Relaxed surfaces of Sc6AsSe5 (C2/m)

Miller indices refer to the conventional cell with roughly a = 6.7 Å, b = 11.6 Å, c = 6.7 Å, beta = 109.3°. A slab's termination, or an adsorbate's site, needn't be the most stable one. Unless it was free, the lattice is the bulk crystal's, which may come from another functional.

A (131) slab (4 As, 24 Sc and 20 Se atoms), relaxed in r2SCAN:
48
Lattice="8.6591 0 0 -3.4799 10.3703 0 0 0 23.3227" pbc="T T F"
Se 2.577 0.877 7.334
As 4.331 4.336 7.285
Se -2.618 7.808 7.321
Se -0.842 2.602 7.449
Se 0.829 6.059 7.352
Se 2.596 9.528 7.352
Sc 0.012 0 7.79
Sc 5.145 1.83 7.765
Sc 1.841 3.511 7.758
Sc 6.82 5.185 7.766
Sc 3.478 6.83 7.756
Sc -0.015 8.664 7.78
Sc 4.318 4.346 10.038
Sc 2.624 0.815 10.108
Sc 0.849 6.146 10.123
Sc -2.55 7.811 10.094
Sc 2.498 9.493 10.124
Sc 7.765 2.612 10.266
Se 8.637 0.007 10.402
Se 5.182 1.747 10.398
Se 1.721 3.475 10.387
Se -1.739 5.209 10.4
Se 3.474 6.938 10.404
As -0.025 8.655 10.363
Se 2.613 0.891 12.921
Se 4.296 4.33 12.918
Se 0.851 6.059 12.922
Se -2.61 7.793 12.936
Se 2.589 9.521 12.925
As -0.863 2.613 12.96
Sc 0.005 8.656 13.057
Sc 8.626 0.083 13.215
Sc 5.272 1.775 13.199
Sc 1.661 3.457 13.228
Sc 6.921 5.122 13.2
Sc 3.453 6.922 13.284
Sc 2.579 0.897 15.533
Sc -0.874 2.604 15.543
Sc 4.292 4.438 15.566
Sc 0.95 6.083 15.556
Sc 5.93 7.757 15.564
Sc 2.626 9.439 15.558
Se -0.046 8.666 15.874
Se 0.014 0.02 15.989
Se 5.174 1.74 15.971
Se 1.729 3.46 16.002
Se -1.718 5.209 15.971
As 3.439 6.932 16.038

A (10-1) slab (4 As, 24 Sc and 20 Se atoms), relaxed in r2SCAN:
48
Lattice="7.7382 0 0 0 11.612 0 0 0 23.3257" pbc="T T F"
Se 5.789 1.916 7.33
Se 1.94 1.962 7.344
As 5.805 5.806 7.308
Se 1.94 9.65 7.344
Se 5.789 9.696 7.33
Se 1.932 5.806 7.447
Sc 0.006 0 7.787
Sc 3.856 0 7.791
Sc 3.949 3.941 7.765
Sc 7.656 3.925 7.772
Sc 3.949 7.671 7.765
Sc 7.656 7.687 7.772
Sc 1.875 1.855 10.116
Sc 5.845 1.877 10.102
Sc 5.807 5.806 10.061
Sc 5.845 9.735 10.102
Sc 1.875 9.757 10.116
Sc 1.92 5.806 10.254
Se 3.868 0 10.425
As 7.723 0 10.374
Se 3.864 3.84 10.389
Se 7.732 3.858 10.404
Se 3.864 7.772 10.389
Se 7.732 7.754 10.404
Se 1.931 1.948 12.922
Se 5.8 1.966 12.937
Se 5.795 5.806 12.901
Se 5.8 9.646 12.937
Se 1.931 9.664 12.922
As 1.94 5.806 12.951
Sc 0.005 0 13.071
Sc 3.818 3.929 13.224
Sc 0.05 3.951 13.209
Sc 0.05 7.661 13.209
Sc 3.818 7.683 13.224
Sc 3.856 0 13.264
Sc 1.92 5.806 15.539
Sc 5.808 5.806 15.535
Sc 2.008 1.881 15.554
Sc 5.714 1.865 15.561
Sc 2.008 9.731 15.554
Sc 5.714 9.747 15.561
Se 7.732 0 15.879
As 3.859 0 16.018
Se 7.723 3.844 15.982
Se 3.875 3.89 15.995
Se 3.875 7.722 15.995
Se 7.723 7.768 15.982
